Relaxed structures: Fm-3m Ag(110) on Cmcm InVO4(112)

5 cells of Ag(110) on 1 of InVO4(112), with [1-12] along [1-10]; the film is strained by +2.7% and −2.2% in the plane and +0.3% along its normal. The learned potential PET-MAD placed the film on the substrate, for up to three pairs of terminations. DFT then relaxed up to 6 Å on each side of the interface, with the rest of the substrate held and the rest of the film rigid, and the same atoms of each slab alone.

The interface (Ag40In14O56V14), relaxed in r2SCAN+rVV10:
124
Lattice="5.1092 0 0 1.3642 11.5856 0 0 0 44.8" pbc="T T F"
O 4.571 8.923 6.917
O 1.638 9.928 8.19
O 4.83 1.465 8.349
V 5.137 9.347 8.339
O 3.899 4.148 8.364
In 1.159 0.05 8.916
O 4.297 10.669 9.055
V 3.942 2.601 9.218
In 4.625 5.823 9.15
O 4.993 7.808 9.449
O 2.339 1.956 9.61
O 1.428 5.235 9.753
O 4.736 2.911 10.653
O 0.672 0.145 11.018
O 3.702 6.046 11.062
O 2.831 9.068 11.18
V 2.038 5.544 11.284
In 1.375 2.101 11.568
In 4.59 7.961 11.582
O 1.214 6.771 12.023
V 2.056 10.277 12.012
O 1.947 4.086 12.252
O 5.524 9.714 12.377
O 3.107 1.325 12.538
O 2.854 10.625 13.419
O 0.425 2.208 13.576
O 3.965 7.831 13.694
O 4.726 5.157 13.885
V 3.894 1.659 13.958
In 1.364 4.019 14.332
In 4.601 9.811 14.332
V 3.943 6.378 14.706
O 3.111 2.88 14.779
O 3.873 0.206 14.97
O 2.304 5.829 15.088
O 1.239 8.997 15.245
O 4.726 6.724 16.136
O 3.662 9.892 16.293
O 0.728 3.93 16.41
O 1.49 1.256 16.602
V 2.022 9.344 16.675
In 3.237 0.117 17.049
In 1.364 5.91 17.049
V 0.707 2.477 17.422
O 6.348 10.565 17.495
O 2.001 7.89 17.687
O 4.176 1.928 17.805
O 3.111 5.096 17.961
O 1.49 2.823 18.852
O 5.534 5.991 19.009
O 2.6 0.029 19.127
O 4.726 8.941 19.318
V 3.894 5.443 19.391
In 3.237 2.009 19.765
In 1.364 7.802 19.765
V 3.944 10.162 20.139
O 3.111 6.664 20.212
O 3.873 3.989 20.403
O 2.304 9.613 20.521
O 4.984 1.195 20.678
O 4.722 10.499 21.562
O 2.308 2.127 21.706
O 5.85 7.699 21.878
V 0.684 1.551 22.074
O 1.507 5.06 22.115
In 3.277 3.943 22.503
In 1.355 9.669 22.472
O 4.992 2.732 22.921
O 0.703 0.057 23.029
V 5.845 6.272 22.951
O 4.227 5.701 23.389
O 3.06 8.882 23.477
O 1.523 6.607 24.378
O 5.485 9.873 24.416
O 2.624 3.751 24.527
O 3.281 1.005 24.667
V 3.864 9.306 24.866
In 5.11 0.08 25.029
In 3.28 5.847 25.406
V 2.516 2.281 25.451
O 0.856 1.819 25.771
O 4.085 7.933 25.839
O 2.942 10.464 25.78
O 3.258 2.517 26.935
Ag 3.742 4.529 27.837
Ag 5.219 8.84 27.783
Ag 1.854 6.566 27.857
Ag 3.471 11.175 27.909
Ag 0.299 1.94 27.986
Ag 2.607 8.885 29.248
Ag 5.977 11.174 29.215
Ag 2.834 1.959 29.315
Ag 1.096 4.284 29.309
Ag 4.471 6.638 29.301
Ag 0.284 1.949 30.728
Ag 3.647 4.285 30.704
Ag 1.898 6.602 30.722
Ag 5.171 8.926 30.686
Ag 3.415 11.228 30.7
Ag 2.635 8.929 32.142
Ag 2.849 1.966 32.152
Ag 1.089 4.286 32.167
Ag 4.422 6.605 32.153
Ag 5.976 11.225 32.153
Ag 0.295 1.968 33.574
Ag 3.633 4.285 33.574
Ag 1.863 6.602 33.574
Ag 5.201 8.919 33.574
Ag 3.43 11.236 33.574
Ag 2.851 1.965 35.001
Ag 1.08 4.282 35.001
Ag 4.419 6.599 35.001
Ag 2.648 8.917 35.001
Ag 5.986 11.234 35.001
Ag 0.295 1.964 36.499
Ag 3.634 4.282 36.499
Ag 1.863 6.599 36.499
Ag 5.201 8.916 36.499
Ag 3.43 11.233 36.499
Ag 2.847 1.965 37.828
Ag 1.077 4.282 37.828
Ag 4.415 6.599 37.828
Ag 2.644 8.916 37.828
Ag 5.982 11.233 37.828

The strained slab of Fm-3m Ag(110) alone (Ag40), relaxed in r2SCAN+rVV10:
40
Lattice="5.1092 0 0 1.3642 11.5856 0 0 0 23.04" pbc="T T F"
Ag 0.272 1.965 6.541
Ag 3.605 4.282 6.54
Ag 1.835 6.599 6.541
Ag 5.171 8.916 6.539
Ag 3.404 11.233 6.539
Ag 2.826 1.963 7.87
Ag 1.053 4.281 7.871
Ag 4.393 6.597 7.868
Ag 2.619 8.916 7.869
Ag 5.961 11.232 7.867
Ag 0.267 1.964 9.372
Ag 3.61 4.281 9.373
Ag 1.842 6.599 9.372
Ag 5.176 8.914 9.37
Ag 3.407 11.234 9.37
Ag 2.824 1.964 10.794
Ag 1.057 4.281 10.794
Ag 4.396 6.598 10.795
Ag 2.623 8.916 10.794
Ag 5.96 11.232 10.794
Ag 0.27 1.964 12.246
Ag 3.609 4.282 12.246
Ag 1.838 6.599 12.246
Ag 5.176 8.916 12.246
Ag 3.405 11.233 12.246
Ag 2.826 1.962 13.674
Ag 1.055 4.279 13.674
Ag 4.394 6.596 13.674
Ag 2.623 8.914 13.674
Ag 5.961 11.231 13.674
Ag 0.27 1.961 15.172
Ag 3.609 4.278 15.172
Ag 1.838 6.596 15.172
Ag 5.176 8.913 15.172
Ag 3.405 11.23 15.172
Ag 2.823 1.961 16.501
Ag 1.052 4.279 16.501
Ag 4.39 6.596 16.501
Ag 2.619 8.913 16.501
Ag 5.958 11.23 16.501
